Relaxed structures from a DFT study of these cases:
- W in place of one Ir atom in the top plane of the stepped Ir(211) surface
- W in place of one Ir atom 0.7 Å below the stepped Ir(211) surface
- W in place of one Ir atom 2.2 Å below the stepped Ir(211) surface
- W in place of one Ir atom 4.6 Å below the stepped Ir(211) surface

They can include metastable forms, forms that only their symmetry keeps from distorting, and reference structures, such as a clean host or a free molecule. Many lattices were held, and may come from another functional. Learned potentials proposed many of the starting structures, and made any amorphous part.

A slab (55 Ir and 1 W atoms), relaxed in rev-vdW-DF2 with the first 16 atoms held:
56
Lattice="8.6346 0 0 -1.7269 8.4602 0 0 0 23.7" pbc="T T F"
Ir 4.317 1.762 5.5
Ir 6.044 3.878 5.5
Ir -0.864 5.993 5.5
Ir 0.864 8.108 5.5
Ir 6.908 1.41 6.288
Ir 0 3.525 6.288
Ir 1.727 5.64 6.288
Ir 3.454 7.755 6.288
Ir 0.864 1.058 7.076
Ir 2.59 3.173 7.076
Ir 4.317 5.288 7.076
Ir 6.044 7.403 7.076
Ir 3.454 0.705 7.865
Ir 5.181 2.82 7.865
Ir 6.908 4.935 7.865
Ir 0 7.05 7.865
Ir 6.06 0.336 8.624
Ir 7.792 2.451 8.62
Ir 0.884 4.566 8.62
Ir 2.61 6.685 8.624
Ir 1.737 2.107 9.437
Ir 3.467 4.22 9.432
Ir 5.19 6.338 9.434
Ir -1.715 8.449 9.432
Ir 4.327 1.755 10.206
Ir 6.051 3.874 10.201
Ir -0.859 5.987 10.201
Ir 0.873 8.099 10.206
Ir 6.922 1.413 10.96
Ir 0.01 3.517 10.98
Ir 1.727 5.626 10.96
Ir 3.46 7.75 10.977
Ir 0.863 1.052 11.8
Ir 2.596 3.174 11.8
Ir 4.321 5.288 11.793
Ir 6.044 7.399 11.793
Ir 3.452 0.706 12.54
Ir 5.178 2.828 12.54
Ir 6.914 4.93 12.536
Ir -0.008 7.051 12.54
Ir 7.787 2.448 13.319
Ir 0.886 4.571 13.319
Ir 6.059 0.324 13.36
Ir 2.622 6.688 13.36
Ir 1.743 2.101 14.206
Ir 3.457 4.241 14.195
Ir 6.897 8.454 14.195
Ir 5.174 6.351 14.268
Ir 4.309 1.73 14.867
Ir 6.035 3.874 14.857
Ir -0.861 6.002 14.857
Ir 0.893 8.122 14.867
Ir 6.846 1.466 15.592
Ir -0.059 3.573 15.576
Ir 1.659 5.689 15.592
W 3.435 7.77 15.563

A slab (55 Ir and 1 W atoms), relaxed in rev-vdW-DF2 with the first 16 atoms held:
56
Lattice="8.6346 0 0 -1.7269 8.4602 0 0 0 23.7" pbc="T T F"
Ir 4.317 1.762 5.5
Ir 6.044 3.878 5.5
Ir -0.864 5.993 5.5
Ir 0.864 8.108 5.5
Ir 6.908 1.41 6.288
Ir 0 3.525 6.288
Ir 1.727 5.64 6.288
Ir 3.454 7.755 6.288
Ir 0.864 1.058 7.076
Ir 2.59 3.173 7.076
Ir 4.317 5.288 7.076
Ir 6.044 7.403 7.076
Ir 3.454 0.705 7.865
Ir 5.181 2.82 7.865
Ir 6.908 4.935 7.865
Ir 0 7.05 7.865
Ir 6.06 0.339 8.626
Ir 7.791 2.448 8.625
Ir 0.885 4.565 8.63
Ir 2.614 6.682 8.625
Ir 1.74 2.106 9.436
Ir 3.466 4.219 9.436
Ir 5.188 6.338 9.432
Ir -1.719 8.454 9.432
Ir 4.323 1.758 10.21
Ir 6.062 3.881 10.18
Ir -0.855 5.985 10.198
Ir 0.864 8.09 10.18
Ir 6.91 1.404 10.985
Ir 0.003 3.517 10.987
Ir 1.736 5.639 10.987
Ir 3.46 7.754 10.985
Ir 0.865 1.055 11.793
Ir 2.59 3.173 11.796
Ir 4.32 5.287 11.793
Ir 6.065 7.385 11.779
Ir 6.899 4.932 12.533
Ir 0 7.059 12.533
Ir 3.455 0.719 12.582
Ir 5.167 2.816 12.582
Ir 6.061 0.339 13.339
Ir 7.779 2.45 13.337
Ir 0.888 4.563 13.337
Ir 2.609 6.694 13.337
Ir 1.74 2.117 14.207
Ir 3.455 4.217 14.207
Ir 5.205 6.332 14.174
Ir -1.709 8.439 14.175
W 4.353 1.733 14.838
Ir 6.054 3.879 14.88
Ir -0.864 5.993 14.866
Ir 0.863 8.097 14.879
Ir 6.836 1.468 15.597
Ir -0.06 3.587 15.589
Ir 1.654 5.686 15.589
Ir 3.383 7.814 15.597

A slab (55 Ir and 1 W atoms), relaxed in rev-vdW-DF2 with the first 16 atoms held:
56
Lattice="8.6346 0 0 -1.7269 8.4602 0 0 0 23.7" pbc="T T F"
Ir 4.317 1.762 5.5
Ir 6.044 3.878 5.5
Ir -0.864 5.993 5.5
Ir 0.864 8.108 5.5
Ir 6.908 1.41 6.288
Ir 0 3.525 6.288
Ir 1.727 5.64 6.288
Ir 3.454 7.755 6.288
Ir 0.864 1.058 7.076
Ir 2.59 3.173 7.076
Ir 4.317 5.288 7.076
Ir 6.044 7.403 7.076
Ir 3.454 0.705 7.865
Ir 5.181 2.82 7.865
Ir 6.908 4.935 7.865
Ir 0 7.05 7.865
Ir 6.064 0.336 8.628
Ir 7.793 2.453 8.606
Ir 0.884 4.565 8.63
Ir 2.61 6.679 8.606
Ir 1.738 2.102 9.436
Ir 3.469 4.222 9.436
Ir 5.195 6.338 9.434
Ir -1.717 8.448 9.434
Ir 4.33 1.752 10.205
Ir 6.053 3.871 10.209
Ir -0.841 5.975 10.193
Ir 0.872 8.1 10.209
Ir 6.909 1.401 10.989
Ir 0.008 3.516 10.986
Ir 1.737 5.634 10.986
Ir 3.463 7.755 10.988
Ir 0.85 1.056 11.787
Ir 2.594 3.169 11.796
Ir 4.316 5.301 11.787
Ir 6.032 7.413 11.812
Ir 6.899 4.939 12.542
Ir -0.006 7.057 12.542
Ir 3.469 0.704 12.551
Ir 5.185 2.806 12.552
Ir 7.782 2.428 13.328
Ir 0.882 4.567 13.326
Ir 2.631 6.694 13.328
W 6.05 0.348 13.404
Ir 1.727 2.091 14.187
Ir 3.477 4.234 14.188
Ir 5.198 6.335 14.175
Ir -1.714 8.445 14.176
Ir -0.86 5.99 14.848
Ir 4.309 1.769 14.889
Ir 6.05 3.844 14.88
Ir 0.897 8.109 14.88
Ir 6.835 1.448 15.597
Ir -0.045 3.581 15.564
Ir 1.663 5.673 15.564
Ir 3.402 7.818 15.597

A slab (55 Ir and 1 W atoms), relaxed in rev-vdW-DF2 with the first 16 atoms held:
56
Lattice="8.6346 0 0 -1.7269 8.4602 0 0 0 23.7" pbc="T T F"
Ir 4.317 1.762 5.5
Ir 6.044 3.878 5.5
Ir -0.864 5.993 5.5
Ir 0.864 8.108 5.5
Ir 6.908 1.41 6.288
Ir 0 3.525 6.288
Ir 1.727 5.64 6.288
Ir 3.454 7.755 6.288
Ir 0.864 1.058 7.076
Ir 2.59 3.173 7.076
Ir 4.317 5.288 7.076
Ir 6.044 7.403 7.076
Ir 3.454 0.705 7.865
Ir 5.181 2.82 7.865
Ir 6.908 4.935 7.865
Ir 0 7.05 7.865
Ir 6.061 0.337 8.623
Ir 7.79 2.454 8.623
Ir 0.888 4.576 8.645
Ir 2.602 6.675 8.645
Ir 1.731 2.121 9.428
Ir 3.455 4.229 9.444
Ir 5.175 6.34 9.428
Ir -1.718 8.453 9.442
Ir 4.322 1.756 10.207
Ir 6.052 3.875 10.206
Ir -0.845 5.984 10.212
Ir 0.876 8.091 10.212
Ir 6.912 1.406 10.989
Ir 0.013 3.526 10.986
W 1.724 5.643 10.988
Ir 3.456 7.742 10.986
Ir 0.867 1.053 11.8
Ir 2.59 3.184 11.791
Ir 4.306 5.286 11.791
Ir 6.049 7.4 11.8
Ir 5.173 2.826 12.542
Ir 0.005 7.046 12.542
Ir 3.452 0.696 12.553
Ir 6.916 4.939 12.553
Ir 6.066 0.331 13.336
Ir 7.797 2.45 13.336
Ir 0.896 4.571 13.326
Ir 2.608 6.668 13.326
Ir 1.735 2.107 14.207
Ir 3.458 4.226 14.216
Ir 5.19 6.338 14.207
Ir -1.721 8.455 14.238
Ir 4.31 1.765 14.858
Ir 6.04 3.883 14.858
Ir -0.862 5.993 14.874
Ir 0.863 8.106 14.874
Ir 6.839 1.466 15.583
Ir -0.08 3.559 15.597
Ir 1.666 5.69 15.585
Ir 3.404 7.826 15.598
